Relaxed structures from a DFT study of H at the Σ3 (111)[1-10] symmetric tilt grain boundary in bcc Mo

They can include metastable forms and reference structures, such as a clean host or a free molecule. Learned potentials proposed many of the starting structures, and made any amorphous part.

A slab (1 H and 120 Mo atoms), relaxed in r2SCAN with the first 20 atoms held:
121
Lattice="8.9117 0 0 4.4559 7.7178 0 0 0 39.11" pbc="T T F"
Mo 5.629 3.098 18.113
Mo 10.085 3.098 18.113
Mo 7.857 6.957 18.113
Mo 12.313 6.957 18.113
Mo 1.177 0.522 18.783
Mo 5.633 0.522 18.783
Mo 3.405 4.381 18.783
Mo 7.861 4.381 18.783
Mo 3.335 1.945 20.019
Mo 7.791 1.945 20.019
Mo 5.563 5.804 20.019
Mo 10.019 5.804 20.019
Mo 1.04 0.786 21.205
Mo 5.496 0.786 21.205
Mo 3.268 4.644 21.205
Mo 7.724 4.644 21.205
Mo 5.498 3.351 21.928
Mo 9.954 3.351 21.928
Mo 7.726 7.21 21.928
Mo 12.182 7.21 21.928
H 5.629 3.932 5.491
Mo 3.366 1.787 6.488
Mo 7.915 1.785 6.488
Mo 5.638 5.629 6.462
Mo 10.095 5.673 6.507
Mo 5.64 3.114 7.169
Mo 10.095 3.114 7.234
Mo 7.859 6.953 7.221
Mo 12.332 6.953 7.221
Mo 5.639 0.535 7.947
Mo 1.184 0.536 7.953
Mo 3.411 4.379 7.977
Mo 7.867 4.379 7.976
Mo 3.425 1.815 8.942
Mo 7.853 1.815 8.942
Mo 5.639 5.667 8.936
Mo 10.095 5.68 8.95
Mo 7.863 6.958 9.844
Mo 12.326 6.958 9.844
Mo 5.639 3.087 9.888
Mo 10.094 3.093 9.855
Mo 1.183 0.527 10.79
Mo 5.639 0.526 10.789
Mo 3.411 4.385 10.786
Mo 7.866 4.385 10.786
Mo 3.406 1.808 11.697
Mo 7.87 1.808 11.697
Mo 5.638 5.675 11.691
Mo 10.094 5.67 11.692
Mo 5.638 3.096 12.602
Mo 10.094 3.096 12.615
Mo 7.865 6.953 12.614
Mo 12.323 6.953 12.614
Mo 1.182 0.519 13.515
Mo 5.638 0.521 13.516
Mo 3.411 4.38 13.515
Mo 7.864 4.38 13.515
Mo 3.411 1.806 14.42
Mo 7.864 1.806 14.42
Mo 5.637 5.662 14.421
Mo 10.093 5.664 14.422
Mo 5.637 3.092 15.329
Mo 10.093 3.091 15.324
Mo 7.865 6.952 15.325
Mo 12.321 6.952 15.325
Mo 1.177 0.527 16.218
Mo 5.633 0.526 16.22
Mo 3.405 4.386 16.219
Mo 7.862 4.386 16.219
Mo 3.407 1.803 17.158
Mo 7.864 1.803 17.158
Mo 5.636 5.662 17.157
Mo 10.092 5.661 17.155
Mo 3.264 2.072 22.865
Mo 7.72 2.072 22.866
Mo 5.492 5.931 22.866
Mo 9.948 5.931 22.865
Mo 1.039 0.78 23.8
Mo 5.495 0.78 23.8
Mo 3.267 4.639 23.8
Mo 7.723 4.639 23.8
Mo 5.49 3.357 24.684
Mo 9.945 3.357 24.684
Mo 7.718 7.216 24.684
Mo 12.173 7.216 24.684
Mo 3.261 2.068 25.587
Mo 7.717 2.068 25.587
Mo 5.489 5.927 25.587
Mo 9.945 5.927 25.587
Mo 1.033 0.78 26.494
Mo 5.489 0.78 26.494
Mo 3.261 4.639 26.494
Mo 7.716 4.639 26.494
Mo 5.488 3.354 27.411
Mo 9.944 3.353 27.411
Mo 7.716 7.213 27.411
Mo 12.172 7.213 27.411
Mo 3.259 2.067 28.325
Mo 7.714 2.067 28.325
Mo 5.486 5.926 28.325
Mo 9.942 5.926 28.324
Mo 1.03 0.778 29.259
Mo 5.486 0.778 29.259
Mo 3.258 4.637 29.259
Mo 7.714 4.637 29.259
Mo 5.485 3.35 30.153
Mo 9.941 3.35 30.152
Mo 7.713 7.209 30.153
Mo 12.169 7.209 30.152
Mo 3.257 2.061 31.159
Mo 7.713 2.061 31.159
Mo 5.485 5.92 31.159
Mo 9.941 5.92 31.159
Mo 1.028 0.776 31.882
Mo 5.484 0.776 31.882
Mo 3.256 4.635 31.882
Mo 7.712 4.635 31.882
Mo 5.484 3.343 32.607
Mo 9.94 3.343 32.607
Mo 7.712 7.202 32.607
Mo 12.168 7.202 32.607

A slab (1 H and 120 Mo atoms), relaxed in r2SCAN with the first 20 atoms held:
121
Lattice="8.9117 0 0 4.4559 7.7178 0 0 0 39.11" pbc="T T F"
Mo 5.629 3.098 18.113
Mo 10.085 3.098 18.113
Mo 7.857 6.957 18.113
Mo 12.313 6.957 18.113
Mo 1.177 0.522 18.783
Mo 5.633 0.522 18.783
Mo 3.405 4.381 18.783
Mo 7.861 4.381 18.783
Mo 3.335 1.945 20.019
Mo 7.791 1.945 20.019
Mo 5.563 5.804 20.019
Mo 10.019 5.804 20.019
Mo 1.04 0.786 21.205
Mo 5.496 0.786 21.205
Mo 3.268 4.644 21.205
Mo 7.724 4.644 21.205
Mo 5.498 3.351 21.928
Mo 9.954 3.351 21.928
Mo 7.726 7.21 21.928
Mo 12.182 7.21 21.928
H 7.852 0.061 5.49
Mo 3.398 1.802 6.507
Mo 7.854 1.759 6.461
Mo 5.671 5.634 6.488
Mo 10.036 5.633 6.487
Mo 5.634 3.082 7.221
Mo 10.074 3.083 7.221
Mo 7.854 6.961 7.234
Mo 12.309 6.962 7.168
Mo 3.398 4.383 7.946
Mo 1.17 0.509 7.976
Mo 5.627 0.509 7.976
Mo 7.853 4.383 7.952
Mo 3.399 1.811 8.949
Mo 7.855 1.798 8.936
Mo 5.613 5.663 8.942
Mo 10.097 5.663 8.941
Mo 5.631 3.089 9.844
Mo 10.079 3.089 9.844
Mo 7.855 6.942 9.854
Mo 12.31 6.937 9.887
Mo 1.172 0.518 10.786
Mo 5.627 0.518 10.785
Mo 3.4 4.376 10.789
Mo 7.856 4.377 10.789
Mo 3.4 1.803 11.692
Mo 7.856 1.808 11.69
Mo 5.632 5.659 11.696
Mo 10.08 5.659 11.697
Mo 5.63 3.087 12.614
Mo 10.084 3.087 12.614
Mo 7.857 6.948 12.615
Mo 12.313 6.948 12.601
Mo 1.173 0.515 13.515
Mo 5.631 0.515 13.515
Mo 3.402 4.374 13.516
Mo 7.858 4.372 13.515
Mo 3.403 1.8 14.421
Mo 7.859 1.798 14.421
Mo 5.629 5.66 14.419
Mo 10.089 5.66 14.419
Mo 5.632 3.089 15.325
Mo 10.088 3.089 15.325
Mo 7.86 6.946 15.324
Mo 12.316 6.947 15.329
Mo 1.175 0.524 16.219
Mo 5.629 0.524 16.219
Mo 3.402 4.382 16.22
Mo 7.857 4.383 16.218
Mo 3.406 1.801 17.155
Mo 7.862 1.801 17.157
Mo 5.634 5.66 17.158
Mo 10.089 5.66 17.158
Mo 3.266 2.073 22.866
Mo 7.722 2.073 22.866
Mo 5.494 5.932 22.865
Mo 9.95 5.932 22.865
Mo 1.042 0.782 23.8
Mo 5.497 0.782 23.8
Mo 3.269 4.641 23.8
Mo 7.725 4.641 23.8
Mo 5.493 3.359 24.684
Mo 9.949 3.359 24.684
Mo 7.721 7.217 24.684
Mo 12.177 7.217 24.684
Mo 3.266 2.07 25.587
Mo 7.722 2.07 25.587
Mo 5.494 5.929 25.587
Mo 9.95 5.929 25.587
Mo 1.038 0.782 26.494
Mo 5.494 0.782 26.494
Mo 3.266 4.641 26.494
Mo 7.722 4.641 26.494
Mo 5.494 3.357 27.411
Mo 9.95 3.357 27.411
Mo 7.722 7.216 27.411
Mo 12.178 7.216 27.411
Mo 3.266 2.071 28.325
Mo 7.722 2.071 28.325
Mo 5.494 5.93 28.325
Mo 9.95 5.93 28.325
Mo 1.038 0.781 29.259
Mo 5.494 0.781 29.259
Mo 3.266 4.64 29.259
Mo 7.722 4.64 29.259
Mo 5.494 3.355 30.152
Mo 9.95 3.355 30.152
Mo 7.722 7.213 30.152
Mo 12.178 7.213 30.152
Mo 3.267 2.065 31.159
Mo 7.722 2.065 31.159
Mo 5.494 5.924 31.159
Mo 9.95 5.924 31.159
Mo 1.038 0.781 31.882
Mo 5.494 0.781 31.882
Mo 3.266 4.64 31.882
Mo 7.722 4.64 31.882
Mo 5.494 3.348 32.606
Mo 9.95 3.348 32.606
Mo 7.722 7.207 32.606
Mo 12.178 7.207 32.606

A slab (1 H and 119 Mo atoms), relaxed in r2SCAN with the first 20 atoms held:
120
Lattice="8.9117 0 0 4.4559 7.7178 0 0 0 39.11" pbc="T T F"
Mo 5.629 3.098 18.113
Mo 10.085 3.098 18.113
Mo 7.857 6.957 18.113
Mo 12.313 6.957 18.113
Mo 1.177 0.522 18.783
Mo 5.633 0.522 18.783
Mo 3.405 4.381 18.783
Mo 7.861 4.381 18.783
Mo 3.335 1.945 20.019
Mo 7.791 1.945 20.019
Mo 5.563 5.804 20.019
Mo 10.019 5.804 20.019
Mo 1.04 0.786 21.205
Mo 5.496 0.786 21.205
Mo 3.268 4.644 21.205
Mo 7.724 4.644 21.205
Mo 5.498 3.351 21.928
Mo 9.954 3.351 21.928
Mo 7.726 7.21 21.928
Mo 12.182 7.21 21.928
Mo 7.865 1.782 6.5
Mo 5.609 5.7 6.504
Mo 10.115 5.703 6.507
H 3.246 2.772 7.052
Mo 12.317 6.951 7.228
Mo 5.69 3.105 7.271
Mo 10.038 3.094 7.271
Mo 7.863 6.887 7.268
Mo 1.182 0.511 8.039
Mo 5.629 0.517 8.037
Mo 3.404 4.379 8.028
Mo 7.854 4.374 8.018
Mo 3.412 1.791 8.824
Mo 7.861 1.778 8.959
Mo 5.612 5.679 8.955
Mo 10.115 5.678 8.953
Mo 5.647 3.099 9.844
Mo 10.076 3.097 9.844
Mo 7.862 6.937 9.842
Mo 12.318 6.955 9.868
Mo 1.191 0.528 10.782
Mo 5.621 0.528 10.782
Mo 3.406 4.368 10.78
Mo 7.863 4.379 10.782
Mo 3.406 1.806 11.651
Mo 7.862 1.806 11.706
Mo 5.633 5.666 11.705
Mo 10.091 5.665 11.705
Mo 5.634 3.092 12.613
Mo 10.091 3.091 12.614
Mo 7.862 6.95 12.612
Mo 12.318 6.95 12.605
Mo 1.19 0.524 13.513
Mo 5.623 0.524 13.513
Mo 3.407 4.363 13.514
Mo 7.862 4.377 13.514
Mo 3.407 1.802 14.428
Mo 7.863 1.798 14.421
Mo 5.633 5.662 14.423
Mo 10.093 5.663 14.423
Mo 5.637 3.091 15.327
Mo 10.089 3.091 15.326
Mo 7.863 6.946 15.325
Mo 12.319 6.948 15.324
Mo 1.174 0.523 16.219
Mo 5.633 0.523 16.219
Mo 3.404 4.385 16.219
Mo 7.86 4.382 16.218
Mo 3.407 1.801 17.149
Mo 7.863 1.801 17.155
Mo 5.634 5.661 17.156
Mo 10.092 5.661 17.156
Mo 3.266 2.073 22.867
Mo 7.722 2.073 22.866
Mo 5.494 5.932 22.866
Mo 9.95 5.932 22.866
Mo 1.042 0.782 23.799
Mo 5.498 0.782 23.799
Mo 3.27 4.641 23.8
Mo 7.726 4.641 23.8
Mo 5.494 3.359 24.685
Mo 9.95 3.359 24.685
Mo 7.722 7.218 24.685
Mo 12.178 7.217 24.685
Mo 3.267 2.07 25.587
Mo 7.723 2.07 25.587
Mo 5.495 5.929 25.587
Mo 9.951 5.929 25.587
Mo 1.04 0.783 26.494
Mo 5.496 0.783 26.494
Mo 3.268 4.641 26.494
Mo 7.723 4.641 26.494
Mo 5.496 3.357 27.411
Mo 9.952 3.357 27.411
Mo 7.724 7.216 27.411
Mo 12.18 7.216 27.411
Mo 3.268 2.071 28.325
Mo 7.723 2.071 28.325
Mo 5.496 5.93 28.325
Mo 9.951 5.93 28.325
Mo 1.04 0.782 29.26
Mo 5.496 0.782 29.26
Mo 3.268 4.641 29.26
Mo 7.724 4.641 29.26
Mo 5.496 3.355 30.153
Mo 9.952 3.355 30.153
Mo 7.724 7.214 30.153
Mo 12.18 7.214 30.152
Mo 3.268 2.066 31.159
Mo 7.724 2.066 31.159
Mo 5.496 5.925 31.159
Mo 9.952 5.925 31.159
Mo 1.04 0.781 31.882
Mo 5.496 0.781 31.882
Mo 3.268 4.64 31.882
Mo 7.724 4.64 31.882
Mo 5.497 3.349 32.606
Mo 9.952 3.349 32.606
Mo 7.724 7.208 32.606
Mo 12.18 7.207 32.606
